Relaxed surfaces of BSe (Cmc21)

Miller indices refer to the conventional cell with roughly a = 3.2 Å, b = 18.6 Å, c = 13.4 Å. A slab's termination, or an adsorbate's site, needn't be the most stable one. Unless it was free, the lattice is the bulk crystal's, which may come from another functional.

A (001) slab (12 B and 12 Se atoms), relaxed in r2SCAN+D4 with the first 10 atoms held:
24
Lattice="3.2472 0 0 1.6236 9.2872 0 0 0 24.2299" pbc="T T F"
B 1.624 5.419 9.574
B 3.247 8.089 9.702
Se 1.624 0.808 10.236
Se 3.247 4.271 10.223
Se 1.624 7.188 10.64
Se 1.624 2.929 13.59
Se 3.247 0.011 14.007
Se 3.247 5.836 13.997
B 3.247 3.829 14.528
B 1.624 1.16 14.656
Se 3.247 6.357 6.951
Se 1.624 3.446 7.356
Se 1.624 9.278 7.371
B 1.624 5.454 7.887
B 3.247 8.129 8.016
B 3.248 2.946 8.569
B 3.247 1.313 9.026
B 1.624 6.338 15.208
B 1.624 7.972 15.661
B 3.247 3.869 16.215
B 1.624 1.194 16.342
Se 1.624 5.017 16.864
Se 3.248 8.474 16.872
Se 3.248 2.096 17.28

A (010) slab (24 B and 24 Se atoms), relaxed in r2SCAN+D4:
48
Lattice="3.2472 0 0 0 13.2797 0 0 0 32.4531" pbc="T T F"
Se 0 11.168 5.851
B 1.624 10.64 6.856
Se 1.624 2.177 7.348
B 0 2.709 8.352
B 1.624 9.97 8.391
Se 0 8.737 8.831
Se 1.624 11.624 9.763
B 0 3.378 9.888
Se 1.624 4.596 10.349
B 0 9.231 10.822
B 0 10.908 10.84
Se 0 1.747 11.244
Se 1.624 8.527 11.909
B 1.624 2.427 12.374
B 1.624 4.114 12.373
Se 0 11.403 12.828
Se 0 5.065 13.26
B 1.624 10.17 13.29
Se 1.624 1.393 14.159
B 1.624 9.689 14.915
B 0 2.342 15.042
B 0 4.028 15.051
Se 0 8.472 15.401
Se 1.624 4.689 16.191
Se 1.624 11.329 16.262
Se 0 1.832 17.052
B 0 8.982 17.411
B 0 10.668 17.402
B 1.624 3.049 17.538
Se 1.624 8.033 18.294
B 1.624 3.53 19.163
Se 0 11.705 19.193
Se 0 4.763 19.625
B 1.624 9.067 20.08
B 1.624 10.754 20.08
Se 1.624 1.888 20.544
Se 0 8.387 21.209
B 0 2.591 21.631
B 0 4.268 21.614
Se 1.624 11.236 22.104
B 0 10.018 22.565
Se 1.624 4.984 22.69
Se 0 2.098 23.622
B 1.624 3.331 24.063
B 0 9.349 24.101
Se 1.624 8.817 25.105
B 1.624 4.001 25.597
Se 0 4.528 26.602

A (023) slab (36 B and 36 Se atoms), relaxed in r2SCAN+D4 with the first 34 atoms held:
72
Lattice="3.2472 0 0 1.6236 30.8645 0 0 0 28.3216" pbc="T T F"
Se 3.247 30.313 11.917
B 3.247 25.107 12.035
B 1.624 10.111 12.101
Se 1.624 8.055 12.302
B 3.247 12.776 12.257
Se 3.247 15.962 12.444
Se 1.624 23.89 12.494
B 1.624 27.666 12.502
Se 3.247 2.247 12.801
B 1.624 29.336 12.794
Se 3.247 10.869 13.181
B 1.624 1.031 13.261
Se 1.624 18.776 13.324
B 3.247 14.055 13.37
Se 3.247 26.688 13.38
B 1.624 16.721 13.525
Se 1.624 4.703 14.433
B 3.247 3.386 14.525
B 3.247 19.185 14.558
Se 1.624 13.988 14.682
B 1.624 0.271 14.766
Se 3.247 21.226 14.942
Se 1.624 29.82 14.858
B 1.624 16.029 15.063
Se 3.247 7.832 15.913
B 3.247 2.626 16.03
B 3.247 18.494 16.097
Se 3.247 16.439 16.298
B 1.624 21.159 16.252
Se 1.624 24.346 16.44
Se 1.624 1.409 16.489
B 1.624 5.185 16.498
B 1.624 6.855 16.79
Se 1.624 10.631 16.797
Se 3.247 3.628 7.477
B 1.624 4.436 8.276
Se 1.624 7.551 8.457
Se 3.247 10.38 9.327
B 1.624 5.66 9.421
Se 3.247 24.086 9.39
B 3.247 8.319 9.533
Se 3.247 20.417 10.295
B 1.624 21.552 10.319
B 1.624 23.222 10.393
Se 1.624 27.08 10.383
B 3.247 25.796 10.536
B 1.624 10.799 10.561
Se 3.247 5.602 10.72
Se 1.624 12.84 10.944
B 3.247 7.641 11.077
Se 1.624 19.251 17.177
B 3.247 9.416 17.256
Se 3.247 4.209 17.375
B 1.624 22.43 17.38
B 3.247 25.072 17.497
Se 3.247 27.095 17.794
Se 3.247 13.096 18.358
B 1.624 11.786 18.493
Se 3.247 22.367 18.702
B 3.247 8.666 18.765
Se 1.624 7.35 18.86
B 3.247 24.398 19.029
B 1.624 27.03 19.102
B 1.624 11.054 20.011
Se 1.624 25.127 20.102
B 1.624 28.255 20.247
B 3.247 13.617 20.411
Se 1.624 16.427 20.402
Se 3.247 9.838 20.479
B 3.247 15.291 20.458
Se 3.247 29.06 21.048
Se 1.624 12.68 21.313

A (011) slab (24 B and 24 Se atoms), relaxed in r2SCAN+D4 with the first 23 atoms held:
48
Lattice="3.2472 0 0 0 22.8333 0 0 0 26.5851" pbc="T T F"
Se 1.624 11.682 10.857
Se 0 5.405 10.991
B 1.624 2.697 11.104
B 1.624 13.625 11.589
B 0 16.821 11.644
B 1.624 4.291 11.684
Se 0 1.581 11.797
Se 1.624 8.007 12.351
Se 0 18.763 12.379
B 0 6.729 12.591
Se 0 13.813 12.876
B 0 15.871 13.038
B 1.624 18.468 13.658
Se 1.624 4.405 13.8
B 0 5.717 13.94
B 1.624 8.826 14.248
Se 1.624 16.428 14.234
Se 0 10.138 14.388
Se 1.624 21.572 14.4
B 1.624 19.532 14.978
B 1.624 7.814 15.597
B 0 22.13 15.597
Se 0 1.356 15.759
Se 1.624 10.343 7.305
Se 0 22.794 7.29
Se 0 18.957 7.445
B 1.624 20.079 7.631
B 1.624 21.708 8.018
B 0 10.989 8.24
B 0 1.273 8.871
Se 1.624 2.566 8.955
Se 0 14.015 8.993
B 0 11.98 9.591
B 0 0.283 10.223
B 1.624 14.572 10.193
Se 1.624 21.826 10.162
Se 1.624 16.636 10.355
Se 0 6.535 15.841
Se 0 19.325 16.329
B 0 10.248 16.499
B 0 11.884 16.858
Se 1.624 13.012 17.009
B 0 21.32 17.016
B 1.624 1.224 17.089
Se 1.624 9.152 17.197
Se 1.624 22.055 18.08
B 1.624 2.369 18.311
Se 0 3.132 19.152
